Relaxed structures: P63/mmc MoSe2(0001) on P4/nmm LaOBr(001)

9 cells of MoSe2(0001) on 5 of LaOBr(001), with [1-100] along [110]; the film is strained by +2.2% and −1.7% in the plane and +0.2% along its normal. The learned potential PET-MAD placed the film on the substrate, for up to three pairs of terminations. DFT then relaxed up to 6 Å on each side of the interface, with the rest of the substrate held and the rest of the film rigid, and the same atoms of each slab alone.

The interface (30 Br, 30 La, 36 Mo, 30 O and 72 Se atoms), relaxed in r2SCAN+rVV10:
198
Lattice="4.1433 4.1433 0 -12.4299 8.2866 0 0 0 60.48" pbc="T T F"
Br -6.216 4.146 6.838
Br -2.073 4.146 6.838
Br 2.07 4.147 6.838
Br -10.36 8.29 6.838
Br -6.216 8.29 6.838
La 0.003 2.072 8.426
La -8.283 6.215 8.426
La -4.14 6.215 8.426
La 0.003 6.215 8.426
La -8.283 10.358 8.426
O -2.067 2.072 9.62
O -4.137 4.145 9.622
O 0.007 4.145 9.622
O -6.21 6.216 9.62
O -2.067 6.216 9.62
O -12.423 8.289 9.622
O -8.28 8.289 9.622
O -4.136 8.289 9.622
O -10.354 10.359 9.62
O -6.21 10.359 9.62
La -6.214 4.146 10.823
La -2.071 4.146 10.823
La 2.073 4.146 10.823
La -10.357 8.289 10.823
La -6.214 8.289 10.823
Br 0 2.072 12.315
Br -8.287 6.215 12.315
Br -4.143 6.215 12.315
Br 0 6.215 12.315
Br -8.287 10.358 12.315
Br -6.215 4.143 14.34
Br -2.072 4.143 14.34
Br 2.072 4.143 14.34
Br -10.358 8.287 14.34
Br -6.215 8.287 14.34
La 0 2.072 15.833
La -8.287 6.215 15.833
La -4.143 6.215 15.833
La 0 6.215 15.833
La -8.287 10.358 15.833
O 0 0 17.028
O -2.072 2.072 17.028
O 2.072 2.072 17.028
O -4.143 4.143 17.028
O 0 4.143 17.028
O -6.215 6.215 17.028
O -2.072 6.215 17.028
O -8.287 8.287 17.028
O -4.143 8.287 17.028
O -6.215 10.358 17.028
La -6.215 4.143 18.222
La -2.072 4.143 18.222
La 2.072 4.143 18.222
La -10.358 8.287 18.222
La -6.215 8.287 18.222
Br 0 2.072 19.716
Br -8.287 6.215 19.716
Br -4.143 6.215 19.716
Br 0 6.215 19.716
Br -8.287 10.358 19.716
Br -6.215 4.143 21.741
Br -2.072 4.143 21.741
Br 2.072 4.143 21.741
Br -10.358 8.287 21.741
Br -6.215 8.287 21.741
La 0.002 2.072 23.244
La -8.284 6.216 23.244
La -4.141 6.216 23.243
La 0.003 6.216 23.243
La -8.284 10.359 23.243
O -2.069 2.072 24.437
O -4.141 4.144 24.436
O 0.003 4.145 24.432
O -6.212 6.216 24.435
O -2.068 6.216 24.432
O -12.427 8.287 24.436
O -8.284 8.288 24.433
O -4.14 8.288 24.434
O -10.355 10.359 24.432
O -6.212 10.359 24.435
La -6.212 4.144 25.631
La -2.068 4.145 25.63
La 2.074 4.144 25.631
La -10.355 8.288 25.631
La -6.212 8.288 25.631
Br 0.019 2.088 27.196
Br -8.279 6.22 27.198
Br -4.13 6.223 27.197
Br -0.007 6.205 27.201
Br -8.29 10.351 27.201
Se -0.941 0.991 30.586
Se -3.231 3.308 30.588
Se -0.015 4.219 30.584
Se -5.548 5.598 30.584
Se -2.314 6.525 30.584
Se -7.838 7.908 30.585
Se -4.622 8.816 30.584
Se -10.146 10.204 30.583
Se -6.912 11.131 30.587
Mo 0.435 2.368 32.236
Mo -5.088 3.752 32.238
Mo -1.862 4.675 32.239
Mo 1.357 5.593 32.237
Mo -7.394 6.052 32.236
Mo -4.168 6.97 32.236
Mo -9.689 8.358 32.239
Mo -6.467 9.276 32.238
Mo -8.77 11.575 32.237
Se -0.936 0.996 33.89
Se -3.236 3.302 33.891
Se -0.013 4.22 33.891
Se -5.543 5.602 33.89
Se -2.317 6.524 33.891
Se -7.839 7.903 33.892
Se -4.619 8.821 33.891
Se -10.144 10.206 33.891
Se -6.918 11.127 33.891
Se 0.442 2.377 37.093
Se -5.082 3.758 37.093
Se -1.86 4.679 37.093
Se 1.363 5.6 37.093
Se -7.384 6.06 37.093
Se -4.162 6.981 37.093
Se -9.686 8.362 37.093
Se -6.464 9.283 37.093
Se -8.765 11.585 37.093
Mo -0.928 1.006 38.75
Mo -3.23 3.308 38.75
Mo -0.008 4.229 38.75
Mo -5.532 5.61 38.75
Mo -2.31 6.53 38.75
Mo -7.834 7.912 38.75
Mo -4.611 8.832 38.75
Mo -10.136 10.213 38.75
Mo -6.913 11.134 38.75
Se 0.442 2.377 40.408
Se -5.082 3.758 40.408
Se -1.86 4.679 40.408
Se 1.363 5.599 40.408
Se -7.384 6.06 40.408
Se -4.162 6.98 40.408
Se -9.686 8.361 40.408
Se -6.464 9.282 40.408
Se -8.765 11.584 40.408
Se -0.928 1.004 43.67
Se -3.229 3.306 43.67
Se -0.007 4.227 43.67
Se -5.531 5.608 43.67
Se -2.309 6.529 43.67
Se -7.833 7.91 43.67
Se -4.611 8.831 43.67
Se -10.135 10.212 43.67
Se -6.913 11.133 43.67
Mo 0.443 2.376 45.327
Mo -5.082 3.757 45.327
Mo -1.859 4.678 45.327
Mo 1.363 5.598 45.327
Mo -7.383 6.059 45.327
Mo -4.161 6.979 45.327
Mo -9.685 8.361 45.327
Mo -6.463 9.281 45.327
Mo -8.765 11.583 45.327
Se -0.926 1.004 46.983
Se -3.228 3.306 46.983
Se -0.006 4.227 46.983
Se -5.53 5.608 46.983
Se -2.308 6.529 46.983
Se -7.832 7.91 46.983
Se -4.609 8.831 46.983
Se -10.134 10.212 46.983
Se -6.911 11.132 46.983
Se 0.426 2.363 50.267
Se -5.099 3.744 50.267
Se -1.876 4.665 50.267
Se 1.346 5.586 50.267
Se -7.401 6.046 50.267
Se -4.178 6.967 50.267
Se -9.702 8.348 50.267
Se -6.48 9.269 50.267
Se -8.782 11.571 50.267
Mo -0.944 0.993 51.913
Mo -3.246 3.295 51.913
Mo -0.023 4.215 51.913
Mo -5.548 5.596 51.913
Mo -2.325 6.517 51.913
Mo -7.85 7.898 51.913
Mo -4.627 8.819 51.913
Mo -10.152 10.2 51.913
Mo -6.929 11.121 51.913
Se 0.428 2.364 53.566
Se -5.097 3.745 53.566
Se -1.874 4.665 53.566
Se 1.348 5.586 53.566
Se -7.399 6.047 53.566
Se -4.176 6.967 53.566
Se -9.7 8.348 53.566
Se -6.478 9.269 53.566
Se -8.78 11.571 53.566

The strained slab of P63/mmc MoSe2(0001) alone (36 Mo and 72 Se atoms), relaxed in r2SCAN+rVV10:
108
Lattice="4.1433 4.1433 0 -12.4299 8.2866 0 0 0 38.4" pbc="T T F"
Se -0.925 1.01 7.684
Se -3.226 3.312 7.685
Se -0.004 4.232 7.684
Se -5.528 5.614 7.685
Se -2.306 6.534 7.685
Se -7.83 7.916 7.685
Se -4.607 8.836 7.685
Se -10.132 10.217 7.685
Se -6.91 11.138 7.685
Mo 0.448 2.382 9.336
Mo -5.076 3.763 9.336
Mo -1.854 4.684 9.336
Mo 1.368 5.605 9.336
Mo -7.378 6.065 9.336
Mo -4.156 6.986 9.336
Mo -9.68 8.367 9.336
Mo -6.458 9.288 9.336
Mo -8.76 11.589 9.336
Se -0.925 1.01 10.99
Se -3.227 3.311 10.99
Se -0.004 4.232 10.99
Se -5.528 5.614 10.99
Se -2.306 6.534 10.99
Se -7.83 7.915 10.99
Se -4.608 8.836 10.99
Se -10.132 10.217 10.99
Se -6.91 11.138 10.99
Se 0.418 2.356 14.26
Se -5.106 3.737 14.26
Se -1.883 4.658 14.26
Se 1.339 5.579 14.26
Se -7.408 6.039 14.26
Se -4.185 6.96 14.26
Se -9.71 8.341 14.26
Se -6.487 9.262 14.26
Se -8.789 11.563 14.26
Mo -0.952 0.985 15.918
Mo -3.254 3.287 15.918
Mo -0.031 4.207 15.918
Mo -5.556 5.588 15.918
Mo -2.333 6.509 15.918
Mo -7.858 7.89 15.918
Mo -4.635 8.811 15.918
Mo -10.159 10.192 15.918
Mo -6.937 11.113 15.918
Se 0.418 2.356 17.576
Se -5.106 3.737 17.576
Se -1.883 4.657 17.576
Se 1.339 5.578 17.576
Se -7.408 6.038 17.576
Se -4.185 6.959 17.576
Se -9.71 8.34 17.576
Se -6.487 9.261 17.576
Se -8.789 11.563 17.576
Se -0.951 0.983 20.837
Se -3.253 3.285 20.837
Se -0.031 4.206 20.837
Se -5.555 5.587 20.837
Se -2.332 6.508 20.837
Se -7.857 7.889 20.837
Se -4.634 8.81 20.837
Se -10.159 10.191 20.837
Se -6.936 11.112 20.837
Mo 0.419 2.355 22.494
Mo -5.105 3.736 22.494
Mo -1.883 4.657 22.494
Mo 1.34 5.577 22.494
Mo -7.407 6.038 22.494
Mo -4.184 6.958 22.494
Mo -9.709 8.34 22.494
Mo -6.486 9.26 22.494
Mo -8.788 11.562 22.494
Se -0.95 0.983 24.151
Se -3.252 3.285 24.151
Se -0.029 4.206 24.151
Se -5.554 5.587 24.151
Se -2.331 6.508 24.151
Se -7.855 7.889 24.151
Se -4.633 8.809 24.151
Se -10.157 10.191 24.151
Se -6.935 11.111 24.151
Se 0.402 2.342 27.434
Se -5.122 3.723 27.434
Se -1.9 4.644 27.434
Se 1.323 5.565 27.434
Se -7.424 6.025 27.434
Se -4.202 6.946 27.434
Se -9.726 8.327 27.434
Se -6.503 9.248 27.434
Se -8.805 11.55 27.434
Mo -0.968 0.972 29.08
Mo -3.27 3.273 29.08
Mo -0.047 4.194 29.08
Mo -5.571 5.575 29.08
Mo -2.349 6.496 29.08
Mo -7.873 7.877 29.08
Mo -4.651 8.798 29.08
Mo -10.175 10.179 29.08
Mo -6.953 11.1 29.08
Se 0.404 2.343 30.733
Se -5.12 3.724 30.733
Se -1.898 4.644 30.733
Se 1.325 5.565 30.733
Se -7.422 6.025 30.733
Se -4.199 6.946 30.733
Se -9.724 8.327 30.733
Se -6.501 9.248 30.733
Se -8.803 11.55 30.733
